Relaxed structures from a DFT study of H at the Σ19 (116)[1-10] symmetric tilt grain boundary in bcc Mo

They can include metastable forms and reference structures, such as a clean host or a free molecule. Learned potentials proposed many of the starting structures, and made any amorphous part.

A periodic cell (HMo108), relaxed in r2SCAN with the first 14 atoms held:
109
Lattice="4.4559 6.867 0 -4.4559 6.867 0 0 0 28.1963" pbc="T T T"
Mo 1.114 2.808 0.49
Mo -1.114 4.983 0.503
Mo 1.114 9.675 0.49
Mo -1.114 11.85 0.503
Mo -3.342 7.111 1.03
Mo 1.114 7.111 1.03
Mo -1.114 2.448 1.872
Mo -1.114 9.315 1.872
Mo -1.114 6.894 26.593
Mo 3.342 6.894 26.593
Mo 1.114 4.845 27.133
Mo 1.114 11.712 27.133
Mo -1.114 2.544 27.307
Mo -1.114 9.411 27.307
Mo 1.113 4.699 2.198
Mo 1.113 11.567 2.197
Mo -1.116 6.804 2.636
Mo 3.34 6.804 2.635
Mo 1.112 2.077 3.314
Mo 1.112 8.944 3.314
Mo -1.116 4.293 3.732
Mo -1.116 11.159 3.732
Mo -3.345 6.444 4.222
Mo 1.111 6.444 4.222
Mo -1.116 1.733 4.8
Mo -1.116 8.599 4.8
Mo 1.111 3.917 5.273
Mo 1.112 10.784 5.273
Mo -1.117 6.087 5.756
Mo 3.339 6.087 5.756
Mo -3.346 8.241 6.304
Mo 1.111 8.24 6.304
Mo -1.117 3.546 6.806
Mo -1.118 10.412 6.806
Mo -3.346 5.718 7.299
Mo 1.11 5.718 7.299
Mo -1.119 7.869 7.847
Mo 3.339 7.869 7.847
Mo 1.109 3.177 8.339
Mo 1.11 10.042 8.336
Mo 3.337 5.35 8.826
Mo -1.119 5.35 8.826
Mo -3.347 7.517 9.358
Mo 1.111 7.516 9.36
Mo -1.118 2.809 9.886
Mo -1.119 9.676 9.882
Mo 1.11 5.013 10.317
Mo 1.109 11.875 10.311
Mo -1.113 7.148 10.919
Mo 3.332 7.151 10.929
Mo 1.108 2.421 11.411
Mo 1.11 9.28 11.411
Mo -1.117 4.654 11.814
Mo -1.124 11.526 11.81
Mo -3.373 6.798 12.443
Mo 1.111 6.823 12.48
Mo -1.113 2.002 13.049
Mo -1.101 8.892 13.016
Mo 1.113 4.301 13.199
Mo 1.105 11.15 13.191
H -2.18 7.462 13.834
Mo -1.116 4.075 14.585
Mo 1.118 8.754 14.605
Mo -1.115 10.943 14.586
Mo 1.093 1.912 14.652
Mo -1.078 6.615 15.203
Mo 3.337 6.634 15.164
Mo 1.119 4.432 15.975
Mo 1.114 11.302 15.966
Mo -1.108 2.183 16.308
Mo -1.105 9.058 16.322
Mo -3.342 6.938 16.776
Mo 1.126 6.941 16.763
Mo -1.109 4.795 17.427
Mo -1.11 11.666 17.424
Mo 1.119 2.586 17.849
Mo 1.119 9.454 17.844
Mo -1.11 7.298 18.347
Mo 3.346 7.297 18.345
Mo 1.119 5.136 18.915
Mo 1.118 12.003 18.913
Mo -1.11 2.951 19.389
Mo -1.109 9.819 19.389
Mo -3.337 7.647 19.876
Mo 1.118 7.647 19.877
Mo -1.11 5.491 20.421
Mo 3.346 5.491 20.421
Mo 1.117 3.318 20.924
Mo 1.117 10.186 20.923
Mo -1.11 8.012 21.417
Mo 3.345 8.011 21.417
Mo -3.339 5.858 21.965
Mo 1.117 5.858 21.966
Mo -1.112 3.682 22.454
Mo -1.111 10.549 22.453
Mo -3.339 8.374 22.947
Mo 1.117 8.374 22.946
Mo -1.111 6.207 23.48
Mo 3.344 6.207 23.48
Mo 1.116 4.045 24
Mo 1.116 10.912 24
Mo -1.112 1.84 24.432
Mo -1.112 8.707 24.432
Mo -3.34 6.564 25.05
Mo 1.116 6.565 25.05
Mo -1.112 4.43 25.526
Mo -1.112 11.297 25.526
Mo 1.115 2.187 25.931
Mo 1.115 9.054 25.931

A periodic cell (HMo108), relaxed in r2SCAN with the first 14 atoms held:
109
Lattice="4.4559 6.867 0 -4.4559 6.867 0 0 0 28.1963" pbc="T T T"
Mo 1.114 2.808 0.49
Mo -1.114 4.983 0.503
Mo 1.114 9.675 0.49
Mo -1.114 11.85 0.503
Mo -3.342 7.111 1.03
Mo 1.114 7.111 1.03
Mo -1.114 2.448 1.872
Mo -1.114 9.315 1.872
Mo -1.114 6.894 26.593
Mo 3.342 6.894 26.593
Mo 1.114 4.845 27.133
Mo 1.114 11.712 27.133
Mo -1.114 2.544 27.307
Mo -1.114 9.411 27.307
Mo 1.114 4.703 2.2
Mo 1.114 11.57 2.2
Mo -1.114 6.809 2.639
Mo 3.342 6.809 2.639
Mo 1.114 2.086 3.317
Mo 1.114 8.953 3.318
Mo -1.115 4.301 3.735
Mo -1.115 11.167 3.735
Mo -3.343 6.455 4.225
Mo 1.113 6.455 4.225
Mo -1.114 1.745 4.804
Mo -1.114 8.612 4.804
Mo 1.114 3.931 5.278
Mo 1.114 10.798 5.278
Mo -1.114 6.102 5.762
Mo 3.342 6.102 5.762
Mo -3.342 8.258 6.31
Mo 1.114 8.258 6.31
Mo -1.115 3.565 6.812
Mo -1.114 10.432 6.812
Mo -3.343 5.739 7.306
Mo 1.113 5.739 7.306
Mo -1.114 7.892 7.855
Mo 3.341 7.892 7.854
Mo 1.113 3.201 8.344
Mo 1.113 10.068 8.345
Mo -1.114 5.375 8.838
Mo 3.342 5.375 8.837
Mo -3.342 7.543 9.369
Mo 1.114 7.543 9.37
Mo -1.114 2.838 9.893
Mo -1.114 9.706 9.892
Mo 1.114 5.04 10.325
Mo 1.113 11.91 10.327
Mo -1.116 7.185 10.94
Mo 3.343 7.184 10.938
Mo 1.114 2.453 11.423
Mo 1.114 9.323 11.422
Mo -1.115 4.695 11.828
Mo -1.115 11.566 11.827
Mo -3.34 6.854 12.489
Mo 1.111 6.853 12.479
Mo -1.11 2.029 13.024
Mo -1.123 8.907 13.016
Mo 1.116 4.331 13.209
Mo 1.115 11.211 13.209
Mo 1.122 1.874 14.601
Mo -1.114 4.044 14.589
Mo 1.124 8.741 14.599
Mo -1.105 10.919 14.59
H 0.939 6.796 14.711
Mo -1.093 6.604 15.104
Mo 3.355 6.611 15.136
Mo 1.12 4.402 15.981
Mo 1.118 11.286 15.973
Mo -1.109 2.163 16.309
Mo -1.114 9.032 16.307
Mo -3.341 6.923 16.735
Mo 1.12 6.919 16.773
Mo -1.112 4.78 17.42
Mo -1.107 11.648 17.422
Mo 1.118 2.57 17.837
Mo 1.118 9.435 17.839
Mo -1.112 7.28 18.328
Mo 3.35 7.28 18.333
Mo 1.12 5.122 18.913
Mo 1.119 11.991 18.908
Mo -1.11 2.937 19.383
Mo -1.108 9.804 19.383
Mo -3.336 7.634 19.869
Mo 1.118 7.633 19.871
Mo -1.11 5.479 20.414
Mo 3.346 5.479 20.415
Mo 1.118 3.306 20.918
Mo 1.118 10.174 20.917
Mo -1.11 8 21.409
Mo 3.345 8 21.41
Mo -3.338 5.848 21.96
Mo 1.118 5.848 21.961
Mo -1.111 3.672 22.449
Mo -1.111 10.539 22.449
Mo -3.339 8.366 22.942
Mo 1.117 8.366 22.942
Mo -1.111 6.2 23.475
Mo 3.345 6.2 23.476
Mo 1.117 4.039 23.997
Mo 1.117 10.906 23.997
Mo -1.111 1.835 24.429
Mo -1.112 8.701 24.429
Mo -3.339 6.561 25.047
Mo 1.116 6.561 25.047
Mo -1.111 4.427 25.524
Mo -1.112 11.294 25.524
Mo 1.115 2.183 25.929
Mo 1.115 9.051 25.929

A periodic cell (HMo108), relaxed in r2SCAN with the first 14 atoms held:
109
Lattice="4.4559 6.867 0 -4.4559 6.867 0 0 0 28.1963" pbc="T T T"
Mo 1.114 2.808 0.49
Mo -1.114 4.983 0.503
Mo 1.114 9.675 0.49
Mo -1.114 11.85 0.503
Mo -3.342 7.111 1.03
Mo 1.114 7.111 1.03
Mo -1.114 2.448 1.872
Mo -1.114 9.315 1.872
Mo -1.114 6.894 26.593
Mo 3.342 6.894 26.593
Mo 1.114 4.845 27.133
Mo 1.114 11.712 27.133
Mo -1.114 2.544 27.307
Mo -1.114 9.411 27.307
Mo 1.114 4.7 2.199
Mo 1.114 11.567 2.199
Mo -1.114 6.805 2.637
Mo 3.341 6.805 2.638
Mo 1.114 2.078 3.316
Mo 1.114 8.946 3.316
Mo -1.114 4.293 3.734
Mo -1.115 11.16 3.735
Mo -3.343 6.446 4.225
Mo 1.113 6.446 4.225
Mo -1.114 1.734 4.802
Mo -1.114 8.602 4.801
Mo 1.114 3.919 5.276
Mo 1.114 10.787 5.276
Mo -1.114 6.09 5.76
Mo 3.342 6.09 5.76
Mo -3.342 8.242 6.308
Mo 1.114 8.243 6.307
Mo -1.115 3.548 6.81
Mo -1.114 10.415 6.811
Mo -3.343 5.722 7.304
Mo 1.114 5.721 7.303
Mo -1.116 7.872 7.852
Mo 3.341 7.873 7.853
Mo 1.113 3.181 8.342
Mo 1.112 10.048 8.342
Mo -1.115 5.356 8.831
Mo 3.342 5.356 8.83
Mo -3.341 7.521 9.368
Mo 1.112 7.521 9.366
Mo -1.115 2.814 9.888
Mo -1.117 9.683 9.894
Mo 1.111 5.02 10.32
Mo 1.116 11.883 10.319
Mo -1.113 7.158 10.94
Mo 3.338 7.16 10.933
Mo 1.109 2.423 11.419
Mo 1.117 9.283 11.419
Mo -1.109 4.659 11.814
Mo -1.125 11.522 11.803
Mo -3.331 6.836 12.484
Mo 1.109 6.826 12.487
Mo -1.117 2.013 13.043
Mo -1.119 8.872 13.043
Mo 1.107 4.302 13.198
Mo 1.132 11.149 13.2
H -0.247 12.497 13.496
Mo 1.116 1.895 14.613
Mo -1.114 4.073 14.589
Mo 1.112 8.752 14.604
Mo -1.122 10.931 14.587
Mo -1.118 6.63 15.147
Mo 3.336 6.644 15.172
Mo 1.113 4.424 15.971
Mo 1.118 11.284 15.982
Mo -1.111 2.18 16.308
Mo -1.115 9.039 16.303
Mo 1.112 6.935 16.749
Mo -3.339 6.934 16.755
Mo -1.112 4.792 17.423
Mo -1.114 11.657 17.421
Mo 1.115 2.578 17.841
Mo 1.115 9.445 17.839
Mo -1.114 7.29 18.337
Mo 3.342 7.291 18.335
Mo 1.114 5.132 18.909
Mo 1.114 11.999 18.911
Mo -1.112 2.947 19.386
Mo -1.112 9.814 19.383
Mo -3.341 7.642 19.871
Mo 1.115 7.641 19.87
Mo -1.114 5.487 20.417
Mo 3.342 5.487 20.416
Mo 1.114 3.314 20.919
Mo 1.115 10.18 20.918
Mo -1.114 8.007 21.412
Mo 3.342 8.007 21.412
Mo -3.341 5.854 21.961
Mo 1.114 5.854 21.961
Mo -1.114 10.545 22.45
Mo -1.113 3.678 22.45
Mo -3.341 8.371 22.943
Mo 1.115 8.371 22.943
Mo -1.113 6.204 23.477
Mo 3.343 6.204 23.477
Mo 1.115 4.043 23.997
Mo 1.115 10.91 23.997
Mo -1.114 1.838 24.43
Mo -1.114 8.705 24.43
Mo -3.341 6.563 25.047
Mo 1.114 6.563 25.047
Mo -1.113 4.428 25.525
Mo -1.113 11.296 25.524
Mo 1.114 2.185 25.93
Mo 1.114 9.052 25.93

A periodic cell (HMo108), relaxed in r2SCAN with the first 14 atoms held:
109
Lattice="4.4559 6.867 0 -4.4559 6.867 0 0 0 28.1963" pbc="T T T"
Mo 1.114 2.808 0.49
Mo -1.114 4.983 0.503
Mo 1.114 9.675 0.49
Mo -1.114 11.85 0.503
Mo -3.342 7.111 1.03
Mo 1.114 7.111 1.03
Mo -1.114 2.448 1.872
Mo -1.114 9.315 1.872
Mo -1.114 6.894 26.593
Mo 3.342 6.894 26.593
Mo 1.114 4.845 27.133
Mo 1.114 11.712 27.133
Mo -1.114 2.544 27.307
Mo -1.114 9.411 27.307
Mo 1.114 4.695 2.199
Mo 1.114 11.561 2.199
Mo -1.115 6.797 2.636
Mo 3.341 6.797 2.637
Mo 1.114 2.065 3.313
Mo 1.114 8.931 3.314
Mo -1.115 4.28 3.734
Mo -1.114 11.147 3.734
Mo -3.342 6.43 4.224
Mo 1.113 6.429 4.224
Mo -1.113 8.58 4.799
Mo 3.342 8.58 4.799
Mo 1.114 3.896 5.273
Mo 1.115 10.763 5.273
Mo -1.114 6.065 5.757
Mo 3.342 6.065 5.757
Mo -3.342 8.214 6.305
Mo 1.114 8.213 6.306
Mo -1.114 3.517 6.806
Mo -1.114 10.383 6.807
Mo -3.342 5.688 7.298
Mo 1.114 5.688 7.299
Mo -1.113 7.834 7.85
Mo 3.342 7.836 7.85
Mo 1.114 3.141 8.336
Mo 1.114 10.007 8.337
Mo -1.114 5.316 8.822
Mo 3.341 5.318 8.819
Mo -3.341 7.474 9.364
Mo 1.114 7.474 9.371
Mo -1.115 2.761 9.883
Mo -1.111 9.629 9.885
Mo 1.112 4.966 10.307
Mo 1.115 11.838 10.308
Mo -1.111 7.104 10.949
Mo 3.341 7.1 10.945
Mo 1.11 2.346 11.401
Mo 1.118 9.226 11.416
Mo -1.123 4.6 11.788
Mo -1.109 11.452 11.772
Mo -3.346 6.778 12.501
Mo 1.112 6.777 12.502
Mo -1.117 1.984 13.063
Mo -1.112 8.848 13.066
Mo 1.094 4.206 13.153
Mo 1.11 11.109 13.173
H 2.009 5.579 14.26
Mo 1.117 1.925 14.615
Mo -1.117 4.143 14.568
Mo 1.114 8.806 14.625
Mo -1.109 11.012 14.559
Mo -1.119 6.696 15.183
Mo 3.381 6.723 15.202
Mo 1.109 4.502 15.955
Mo 1.119 11.356 15.954
Mo -1.112 2.257 16.309
Mo -1.109 9.116 16.296
Mo -3.332 7.002 16.761
Mo 1.112 7.008 16.769
Mo -1.112 4.856 17.416
Mo -1.108 11.722 17.419
Mo 1.117 2.647 17.829
Mo 1.115 9.51 17.839
Mo -1.112 7.351 18.342
Mo 3.346 7.353 18.343
Mo -3.338 5.184 18.906
Mo 1.118 5.186 18.904
Mo -1.111 3.001 19.384
Mo -1.112 9.867 19.381
Mo -3.339 7.691 19.871
Mo 1.117 7.692 19.87
Mo -1.111 5.533 20.417
Mo 3.344 5.533 20.416
Mo 1.117 3.357 20.915
Mo 1.116 10.223 20.917
Mo -1.111 8.049 21.414
Mo 3.345 8.048 21.414
Mo -3.339 5.891 21.961
Mo 1.117 5.891 21.96
Mo -1.111 3.713 22.449
Mo -1.112 10.58 22.449
Mo -3.339 8.403 22.942
Mo 1.116 8.403 22.942
Mo -1.112 6.232 23.478
Mo 3.344 6.231 23.478
Mo 1.116 4.066 23.996
Mo 1.116 10.933 23.997
Mo -1.112 1.859 24.43
Mo -1.112 8.727 24.429
Mo -3.34 6.578 25.049
Mo 1.115 6.578 25.048
Mo -1.112 4.441 25.526
Mo -1.112 11.308 25.525
Mo 1.115 2.198 25.928
Mo 1.115 9.065 25.928

A periodic cell (HMo108), relaxed in r2SCAN with the first 14 atoms held:
109
Lattice="4.4559 6.867 0 -4.4559 6.867 0 0 0 28.1963" pbc="T T T"
Mo 1.114 2.808 0.49
Mo -1.114 4.983 0.503
Mo 1.114 9.675 0.49
Mo -1.114 11.85 0.503
Mo -3.342 7.111 1.03
Mo 1.114 7.111 1.03
Mo -1.114 2.448 1.872
Mo -1.114 9.315 1.872
Mo -1.114 6.894 26.593
Mo 3.342 6.894 26.593
Mo 1.114 4.845 27.133
Mo 1.114 11.712 27.133
Mo -1.114 2.544 27.307
Mo -1.114 9.411 27.307
Mo 1.114 4.699 2.2
Mo 1.114 11.566 2.2
Mo -1.114 6.804 2.638
Mo 3.342 6.804 2.638
Mo 1.114 2.076 3.316
Mo 1.114 8.943 3.316
Mo -1.114 4.291 3.735
Mo -1.114 11.158 3.735
Mo -3.342 6.443 4.226
Mo 1.114 6.443 4.226
Mo -1.113 1.731 4.803
Mo -1.113 8.598 4.802
Mo 1.115 3.916 5.277
Mo 1.115 10.782 5.277
Mo -1.113 6.086 5.762
Mo 3.343 6.085 5.76
Mo -3.342 8.238 6.309
Mo 1.115 8.238 6.31
Mo -1.113 3.544 6.812
Mo -1.113 10.409 6.812
Mo -3.341 5.716 7.303
Mo 1.115 5.715 7.304
Mo -1.111 7.865 7.853
Mo 3.343 7.866 7.853
Mo 1.115 3.173 8.343
Mo 1.115 10.04 8.343
Mo -1.112 5.349 8.834
Mo 3.344 5.348 8.826
Mo -3.335 7.513 9.367
Mo 1.113 7.513 9.371
Mo -1.112 2.806 9.892
Mo -1.112 9.674 9.895
Mo 1.113 5.008 10.319
Mo 1.118 11.875 10.318
Mo 3.345 7.144 10.916
Mo -1.115 7.147 10.951
Mo 1.114 2.411 11.416
Mo 1.115 9.279 11.419
Mo -1.113 4.658 11.819
Mo -1.111 11.5 11.803
Mo -3.338 6.815 12.491
Mo 1.126 6.812 12.511
H 3.177 6.893 12.947
Mo -1.108 2.009 13.049
Mo -1.11 8.867 13.05
Mo 1.113 4.283 13.198
Mo 1.117 11.158 13.197
Mo 1.121 1.909 14.621
Mo -1.116 4.102 14.59
Mo 1.103 8.786 14.631
Mo -1.114 10.953 14.585
Mo -1.116 6.654 15.149
Mo 3.339 6.649 15.158
Mo 1.113 4.449 15.965
Mo 1.111 11.318 15.966
Mo -1.116 2.201 16.301
Mo -1.115 9.064 16.303
Mo -3.343 6.956 16.749
Mo 1.111 6.955 16.749
Mo -1.116 4.812 17.421
Mo -1.116 11.676 17.421
Mo 1.112 2.596 17.837
Mo 1.113 9.464 17.839
Mo -1.116 7.308 18.336
Mo 3.34 7.309 18.333
Mo 1.113 5.148 18.906
Mo 1.113 12.015 18.907
Mo -1.115 2.962 19.381
Mo -1.115 9.828 19.383
Mo -3.343 7.656 19.868
Mo 1.114 7.656 19.868
Mo -1.115 5.5 20.415
Mo 3.341 5.5 20.414
Mo 1.113 3.326 20.917
Mo 1.113 10.193 20.917
Mo -1.115 8.018 21.411
Mo 3.341 8.019 21.41
Mo -3.343 5.864 21.96
Mo 1.114 5.864 21.96
Mo -1.115 3.687 22.448
Mo -1.115 10.555 22.448
Mo -3.342 8.38 22.942
Mo 1.114 8.38 22.942
Mo -1.114 6.212 23.477
Mo 3.342 6.212 23.477
Mo 1.114 4.049 23.996
Mo 1.114 10.916 23.996
Mo -1.114 1.844 24.429
Mo -1.114 8.711 24.429
Mo -3.342 6.567 25.047
Mo 1.114 6.567 25.047
Mo -1.113 4.432 25.524
Mo -1.113 11.299 25.524
Mo 1.114 2.189 25.929
Mo 1.114 9.056 25.929

A periodic cell (HMo108), relaxed in r2SCAN with the first 14 atoms held:
109
Lattice="4.4559 6.867 0 -4.4559 6.867 0 0 0 28.1963" pbc="T T T"
Mo 1.114 2.808 0.49
Mo -1.114 4.983 0.503
Mo 1.114 9.675 0.49
Mo -1.114 11.85 0.503
Mo -3.342 7.111 1.03
Mo 1.114 7.111 1.03
Mo -1.114 2.448 1.872
Mo -1.114 9.315 1.872
Mo -1.114 6.894 26.593
Mo 3.342 6.894 26.593
Mo 1.114 4.845 27.133
Mo 1.114 11.712 27.133
Mo -1.114 2.544 27.307
Mo -1.114 9.411 27.307
Mo 1.114 4.706 2.202
Mo 1.114 11.572 2.202
Mo -1.115 6.813 2.639
Mo 3.341 6.812 2.64
Mo 1.114 2.092 3.322
Mo 1.113 8.959 3.322
Mo -1.115 4.308 3.734
Mo -1.115 11.176 3.735
Mo -3.343 6.463 4.229
Mo 1.113 6.463 4.229
Mo -1.115 1.757 4.806
Mo -1.114 8.623 4.804
Mo 1.114 3.943 5.282
Mo 1.113 10.809 5.282
Mo -1.115 6.116 5.763
Mo 3.341 6.115 5.765
Mo -3.344 8.271 6.319
Mo 1.114 8.271 6.319
Mo -1.115 3.583 6.81
Mo -1.115 10.45 6.812
Mo -3.342 5.755 7.314
Mo 1.112 5.755 7.314
Mo -1.115 7.914 7.849
Mo 3.341 7.913 7.855
Mo 1.114 3.223 8.35
Mo 1.112 10.089 8.35
Mo -1.115 5.398 8.837
Mo 3.341 5.4 8.845
Mo -3.342 7.563 9.389
Mo 1.113 7.563 9.389
Mo -1.115 2.869 9.884
Mo -1.115 9.727 9.889
Mo 1.115 5.059 10.344
Mo 1.11 11.926 10.343
Mo -1.115 7.211 10.927
Mo 3.341 7.212 10.953
Mo 1.122 2.49 11.425
Mo 1.105 9.357 11.426
Mo -1.115 4.735 11.835
Mo -1.115 11.576 11.834
Mo -3.347 6.876 12.52
Mo 1.118 6.876 12.522
Mo -1.116 2.113 12.963
Mo -1.115 8.92 13.014
Mo 1.122 4.373 13.249
Mo 1.104 11.239 13.249
Mo 3.343 6.582 14.166
Mo 1.121 1.886 14.613
Mo -1.114 4.044 14.599
Mo 1.106 8.752 14.618
Mo -1.116 10.889 14.638
Mo -1.118 6.604 15.063
Mo 1.101 4.395 16.002
Mo 1.121 11.259 16.001
Mo -1.12 2.08 16.244
Mo -1.118 8.993 16.297
H 3.415 6.929 16.359
Mo -3.343 6.901 16.74
Mo 1.102 6.902 16.743
Mo -1.118 4.751 17.411
Mo -1.119 11.625 17.418
Mo 1.101 2.537 17.838
Mo 1.12 9.404 17.839
Mo -1.117 7.254 18.303
Mo 3.337 7.256 18.363
Mo 1.108 5.107 18.92
Mo 1.115 11.974 18.919
Mo -1.117 2.917 19.366
Mo -1.117 9.791 19.367
Mo -3.342 7.62 19.876
Mo 1.107 7.62 19.878
Mo -1.117 5.458 20.403
Mo 3.339 5.455 20.418
Mo 1.111 3.29 20.917
Mo 1.112 10.157 20.918
Mo -1.117 7.976 21.395
Mo 3.339 7.979 21.401
Mo -3.346 5.832 21.963
Mo 1.113 5.832 21.963
Mo -1.116 3.655 22.441
Mo -1.116 10.52 22.442
Mo -3.343 8.353 22.944
Mo 1.112 8.353 22.945
Mo -1.115 6.189 23.473
Mo 3.341 6.188 23.475
Mo 1.112 4.029 23.996
Mo 1.114 10.896 23.997
Mo -1.115 1.825 24.426
Mo -1.115 8.693 24.425
Mo -3.342 6.554 25.048
Mo 1.113 6.554 25.048
Mo -1.114 4.418 25.52
Mo -1.114 11.286 25.52
Mo 1.114 2.178 25.931
Mo 1.114 9.045 25.932

A periodic cell (HMo107), relaxed in r2SCAN with the first 14 atoms held:
108
Lattice="4.4559 6.867 0 -4.4559 6.867 0 0 0 28.1963" pbc="T T T"
Mo 1.114 2.808 0.49
Mo -1.114 4.983 0.503
Mo 1.114 9.675 0.49
Mo -1.114 11.85 0.503
Mo -3.342 7.111 1.03
Mo 1.114 7.111 1.03
Mo -1.114 2.448 1.872
Mo -1.114 9.315 1.872
Mo -1.114 6.894 26.593
Mo 3.342 6.894 26.593
Mo 1.114 4.845 27.133
Mo 1.114 11.712 27.133
Mo -1.114 2.544 27.307
Mo -1.114 9.411 27.307
Mo 1.115 4.697 2.223
Mo 1.114 11.563 2.223
Mo -1.114 6.806 2.657
Mo 3.342 6.806 2.657
Mo 1.114 2.083 3.345
Mo 1.114 8.95 3.342
Mo -1.114 4.295 3.76
Mo -1.114 11.162 3.76
Mo -3.342 6.449 4.256
Mo 1.114 6.448 4.259
Mo -1.112 1.74 4.831
Mo -1.116 8.606 4.831
Mo 1.115 3.921 5.325
Mo 1.114 10.788 5.322
Mo -1.112 6.095 5.8
Mo 3.34 6.095 5.8
Mo -3.342 8.244 6.373
Mo 1.114 8.247 6.36
Mo -1.113 3.559 6.857
Mo -1.116 10.426 6.858
Mo -3.343 5.723 7.364
Mo 1.114 5.72 7.372
Mo -1.117 7.889 7.897
Mo 3.345 7.889 7.897
Mo 1.113 3.197 8.422
Mo 1.113 10.064 8.406
Mo -1.115 5.367 8.893
Mo 3.342 5.366 8.897
Mo 1.114 7.524 9.417
Mo -3.341 7.548 9.472
Mo -1.108 2.813 9.957
Mo -1.118 9.679 9.957
Mo 1.119 11.883 10.385
Mo 1.111 5.032 10.451
Mo -1.11 7.169 10.977
Mo 3.344 7.172 10.973
Mo 1.115 9.224 11.467
Mo 1.113 2.471 11.596
Mo -1.099 4.713 11.883
Mo -1.137 11.58 11.886
H 1.291 4.698 12.347
Mo -3.342 6.826 12.584
Mo -1.177 1.924 13.035
Mo -1.051 8.789 13.04
Mo 1.115 11.127 13.226
Mo 1.104 6.369 13.449
Mo -0.949 4.075 14.384
Mo -1.274 10.947 14.389
Mo 1.115 1.896 14.646
Mo 1.115 8.818 14.662
Mo -1.121 6.634 15.022
Mo 3.347 6.637 15.028
Mo 1.114 4.485 15.788
Mo 1.111 11.362 15.865
Mo -1.107 2.251 16.239
Mo -1.122 9.117 16.24
Mo -3.343 6.989 16.703
Mo 1.113 6.998 16.67
Mo -1.103 4.841 17.299
Mo -1.128 11.708 17.301
Mo 1.113 2.632 17.788
Mo 1.113 9.507 17.783
Mo -1.116 7.336 18.25
Mo 3.342 7.336 18.25
Mo -3.342 5.176 18.828
Mo 1.113 5.178 18.807
Mo -1.115 2.997 19.317
Mo -1.113 9.865 19.317
Mo -3.342 7.685 19.816
Mo 1.113 7.687 19.815
Mo -1.114 5.521 20.346
Mo 3.341 5.521 20.346
Mo 1.113 3.352 20.87
Mo 1.113 10.22 20.867
Mo -1.113 8.038 21.354
Mo 3.34 8.038 21.354
Mo -3.342 5.883 21.913
Mo 1.113 5.881 21.91
Mo -1.114 3.705 22.403
Mo -1.115 10.572 22.403
Mo -3.342 8.395 22.904
Mo 1.114 8.398 22.907
Mo -1.113 6.224 23.441
Mo 3.341 6.224 23.441
Mo 1.114 4.062 23.969
Mo 1.115 10.928 23.967
Mo -1.113 1.855 24.401
Mo -1.115 8.722 24.401
Mo -3.342 6.574 25.027
Mo 1.114 6.574 25.024
Mo -1.114 4.436 25.502
Mo -1.114 11.302 25.502
Mo 1.114 2.194 25.911
Mo 1.114 9.062 25.913

A slab (HMo108), relaxed in r2SCAN with the first 14 atoms held:
109
Lattice="4.4559 6.867 0 -4.4559 6.867 0 0 0 39.98" pbc="T T F"
Mo -1.113 6.954 18.646
Mo 3.343 6.954 18.646
Mo 1.115 4.88 19.193
Mo 1.115 11.747 19.193
Mo -1.113 2.616 19.312
Mo -1.113 9.483 19.312
Mo 1.115 2.745 20.704
Mo -1.113 4.949 20.741
Mo 1.115 9.612 20.704
Mo -1.113 11.816 20.741
Mo -3.341 7.062 21.288
Mo 1.115 7.062 21.288
Mo -1.113 2.389 22.086
Mo -1.113 9.256 22.086
H 3.333 5.919 5.596
Mo -1.122 4.167 6.503
Mo -1.122 11.114 6.452
Mo 1.175 1.903 7.009
Mo 1.036 8.77 7.009
Mo -1.122 6.495 7.423
Mo 3.334 6.583 7.379
Mo 1.133 4.431 7.779
Mo 1.079 11.297 7.779
Mo -1.122 2.327 8.281
Mo -1.122 9.124 8.317
Mo -3.36 6.995 8.819
Mo 1.116 6.995 8.819
Mo -1.121 4.835 9.394
Mo -1.121 11.711 9.377
Mo 1.107 2.674 9.894
Mo 1.107 9.541 9.894
Mo -1.121 7.364 10.404
Mo 3.335 7.364 10.405
Mo -3.351 5.187 10.88
Mo 1.109 5.187 10.88
Mo -1.12 3.01 11.397
Mo -1.12 9.882 11.401
Mo -3.347 7.707 11.911
Mo 1.107 7.707 11.911
Mo -1.12 5.541 12.44
Mo 3.336 5.548 12.437
Mo 1.11 3.385 12.952
Mo 1.107 10.252 12.952
Mo -1.119 8.075 13.438
Mo 3.337 8.077 13.44
Mo -3.347 5.916 13.974
Mo 1.111 5.916 13.974
Mo -1.118 3.744 14.47
Mo -1.118 10.61 14.47
Mo -3.345 8.431 14.96
Mo 1.11 8.431 14.96
Mo -1.117 6.264 15.51
Mo 3.339 6.263 15.511
Mo 1.112 4.111 16.022
Mo 1.111 10.978 16.022
Mo -1.116 1.899 16.449
Mo -1.116 8.766 16.448
Mo -3.344 6.626 17.087
Mo 1.113 6.626 17.088
Mo -1.115 4.501 17.547
Mo -1.115 11.367 17.547
Mo 1.114 2.258 17.934
Mo 1.113 9.125 17.934
Mo 1.116 4.637 22.432
Mo 1.116 11.503 22.432
Mo -1.111 6.748 22.875
Mo 3.344 6.749 22.875
Mo 1.117 2.022 23.544
Mo 1.117 8.889 23.544
Mo -1.111 4.238 23.96
Mo -1.111 11.105 23.96
Mo -3.338 6.387 24.46
Mo 1.117 6.387 24.46
Mo -1.11 8.546 25.034
Mo 3.346 8.546 25.034
Mo 1.118 3.865 25.512
Mo 1.118 10.732 25.512
Mo -1.109 6.037 26.004
Mo 3.346 6.037 26.004
Mo -3.337 8.195 26.546
Mo 1.119 8.195 26.546
Mo -1.109 3.507 27.028
Mo -1.109 10.374 27.028
Mo -3.336 5.669 27.539
Mo 1.119 5.669 27.539
Mo -1.108 7.828 28.076
Mo 3.348 7.828 28.076
Mo 1.12 3.13 28.585
Mo 1.12 9.997 28.585
Mo -1.108 5.308 29.097
Mo 3.348 5.308 29.097
Mo -3.336 7.48 29.575
Mo 1.12 7.48 29.575
Mo -1.107 2.792 30.085
Mo -1.107 9.659 30.085
Mo 1.121 4.96 30.584
Mo 1.121 11.826 30.584
Mo -1.107 7.119 31.167
Mo 3.349 7.119 31.167
Mo 1.121 2.431 31.706
Mo 1.121 9.298 31.706
Mo -1.107 4.551 32.185
Mo -1.107 11.418 32.185
Mo -3.335 6.64 32.557
Mo 1.121 6.64 32.557
Mo -1.107 2.056 32.983
Mo -1.107 8.923 32.983
Mo 1.121 4.293 33.481
Mo 1.121 11.16 33.481
